Relaxed structures: Zr6NiGa2

Hydrostatic pressure was applied to Zr6NiGa2. The atoms and the lattice relaxed at each pressure.

Zr6NiGa2 (P-62m), relaxed in optB88-vdW (VASP):
{"group": "P-62m", "cell": {"a": 7.82, "c": 3.372}, "sites": [["Ga", "2d", "1/3", "2/3", 0.5], ["Ni", "1a", 0, 0, 0], ["Zr", "3f", 0, 0.4049, 0], ["Zr", "3g", 0, 0.7453, 0.5]]}

Zr6NiGa2 (P-62m), relaxed in HSE12s (our DFT code):
{"group": "P-62m", "cell": {"a": 7.838, "c": 3.381}, "sites": [["Ga", "2d", "1/3", "2/3", 0.5], ["Ni", "1a", 0, 0, 0], ["Zr", "3f", 0, 0.4052, 0], ["Zr", "3g", 0, 0.749, 0.5]]}

Zr6NiGa2 (P-62m), relaxed in WC (SIESTA):
{"group": "P-62m", "cell": {"a": 7.755, "c": 3.345}, "sites": [["Ga", "2d", "1/3", "2/3", 0.5], ["Ni", "1a", 0, 0, 0], ["Zr", "3f", 0, 0.4043, 0], ["Zr", "3g", 0, 0.7464, 0.5]]}

Zr6NiGa2 (P-62m), at 2 GPa, relaxed in r2SCAN (our DFT code):
{"group": "P-62m", "cell": {"a": 7.778, "c": 3.366}, "sites": [["Ga", "2d", "1/3", "2/3", 0.5], ["Ni", "1a", 0, 0, 0], ["Zr", "3f", 0, 0.4049, 0], ["Zr", "3g", 0, 0.7467, 0.5]]}

Zr6NiGa2 (P-62m), at 2 GPa, relaxed in PBEsol (our DFT code):
{"group": "P-62m", "cell": {"a": 7.702, "c": 3.321}, "sites": [["Ga", "2d", "1/3", "2/3", 0.5], ["Ni", "1a", 0, 0, 0], ["Zr", "3f", 0, 0.4045, 0], ["Zr", "3g", 0, 0.7451, 0.5]]}

Zr6NiGa2 (P-62m), at 2 GPa, relaxed in optB88-vdW (VASP):
{"group": "P-62m", "cell": {"a": 7.776, "c": 3.352}, "sites": [["Ga", "2d", "1/3", "2/3", 0.5], ["Ni", "1a", 0, 0, 0], ["Zr", "3f", 0, 0.4048, 0], ["Zr", "3g", 0, 0.7448, 0.5]]}

Zr6NiGa2 (P-62m), at 2 GPa, relaxed in OFR2 (VASP):
{"group": "P-62m", "cell": {"a": 7.725, "c": 3.338}, "sites": [["Ga", "2d", "1/3", "2/3", 0.5], ["Ni", "1a", 0, 0, 0], ["Zr", "3f", 0, 0.4048, 0], ["Zr", "3g", 0, 0.7457, 0.5]]}

Zr6NiGa2 (P-62m), at 2 GPa, relaxed in HSE06 (our DFT code):
{"group": "P-62m", "cell": {"a": 7.791, "c": 3.355}, "sites": [["Ga", "2d", "1/3", "2/3", 0.5], ["Ni", "1a", 0, 0, 0], ["Zr", "3f", 0, 0.4048, 0], ["Zr", "3g", 0, 0.7474, 0.5]]}

Zr6NiGa2 (P-62m), at 4 GPa, relaxed in r2SCAN (our DFT code):
{"group": "P-62m", "cell": {"a": 7.739, "c": 3.346}, "sites": [["Ga", "2d", "1/3", "2/3", 0.5], ["Ni", "1a", 0, 0, 0], ["Zr", "3f", 0, 0.4048, 0], ["Zr", "3g", 0, 0.7461, 0.5]]}

Zr6NiGa2 (P-62m), at 4 GPa, relaxed in PBEsol (our DFT code):
{"group": "P-62m", "cell": {"a": 7.664, "c": 3.303}, "sites": [["Ga", "2d", "1/3", "2/3", 0.5], ["Ni", "1a", 0, 0, 0], ["Zr", "3f", 0, 0.4045, 0], ["Zr", "3g", 0, 0.7445, 0.5]]}

Zr6NiGa2 (P-62m), at 4 GPa, relaxed in optB88-vdW (VASP):
{"group": "P-62m", "cell": {"a": 7.735, "c": 3.333}, "sites": [["Ga", "2d", "1/3", "2/3", 0.5], ["Ni", "1a", 0, 0, 0], ["Zr", "3f", 0, 0.4047, 0], ["Zr", "3g", 0, 0.7443, 0.5]]}

Zr6NiGa2 (P-62m), at 4 GPa, relaxed in OFR2 (VASP):
{"group": "P-62m", "cell": {"a": 7.687, "c": 3.319}, "sites": [["Ga", "2d", "1/3", "2/3", 0.5], ["Ni", "1a", 0, 0, 0], ["Zr", "3f", 0, 0.4047, 0], ["Zr", "3g", 0, 0.7452, 0.5]]}

Zr6NiGa2 (P-62m), at 4 GPa, relaxed in HSE06 (our DFT code):
{"group": "P-62m", "cell": {"a": 7.752, "c": 3.335}, "sites": [["Ga", "2d", "1/3", "2/3", 0.5], ["Ni", "1a", 0, 0, 0], ["Zr", "3f", 0, 0.4047, 0], ["Zr", "3g", 0, 0.7468, 0.5]]}

Zr6NiGa2 (P-62m), at 6 GPa, relaxed in r2SCAN (our DFT code):
{"group": "P-62m", "cell": {"a": 7.701, "c": 3.328}, "sites": [["Ga", "2d", "1/3", "2/3", 0.5], ["Ni", "1a", 0, 0, 0], ["Zr", "3f", 0, 0.4047, 0], ["Zr", "3g", 0, 0.7456, 0.5]]}

Zr6NiGa2 (P-62m), at 6 GPa, relaxed in PBEsol (our DFT code):
{"group": "P-62m", "cell": {"a": 7.628, "c": 3.286}, "sites": [["Ga", "2d", "1/3", "2/3", 0.5], ["Ni", "1a", 0, 0, 0], ["Zr", "3f", 0, 0.4044, 0], ["Zr", "3g", 0, 0.7441, 0.5]]}

Zr6NiGa2 (P-62m), at 6 GPa, relaxed in optB88-vdW (VASP):
{"group": "P-62m", "cell": {"a": 7.697, "c": 3.315}, "sites": [["Ga", "2d", "1/3", "2/3", 0.5], ["Ni", "1a", 0, 0, 0], ["Zr", "3f", 0, 0.4046, 0], ["Zr", "3g", 0, 0.7438, 0.5]]}

Zr6NiGa2 (P-62m), at 6 GPa, relaxed in OFR2 (VASP):
{"group": "P-62m", "cell": {"a": 7.651, "c": 3.302}, "sites": [["Ga", "2d", "1/3", "2/3", 0.5], ["Ni", "1a", 0, 0, 0], ["Zr", "3f", 0, 0.4046, 0], ["Zr", "3g", 0, 0.7447, 0.5]]}

Zr6NiGa2 (P-62m), at 6 GPa, relaxed in HSE06 (our DFT code):
{"group": "P-62m", "cell": {"a": 7.716, "c": 3.317}, "sites": [["Ga", "2d", "1/3", "2/3", 0.5], ["Ni", "1a", 0, 0, 0], ["Zr", "3f", 0, 0.4046, 0], ["Zr", "3g", 0, 0.7462, 0.5]]}

Zr6NiGa2 (P-62m), at 6 GPa, relaxed in HSE12s (our DFT code):
{"group": "P-62m", "cell": {"a": 7.722, "c": 3.321}, "sites": [["Ga", "2d", "1/3", "2/3", 0.5], ["Ni", "1a", 0, 0, 0], ["Zr", "3f", 0, 0.4049, 0], ["Zr", "3g", 0, 0.747, 0.5]]}

Zr6NiGa2 (P-62m), at 6 GPa, relaxed in WC (SIESTA):
{"group": "P-62m", "cell": {"a": 7.644, "c": 3.29}, "sites": [["Ga", "2d", "1/3", "2/3", 0.5], ["Ni", "1a", 0, 0, 0], ["Zr", "3f", 0, 0.404, 0], ["Zr", "3g", 0, 0.7449, 0.5]]}
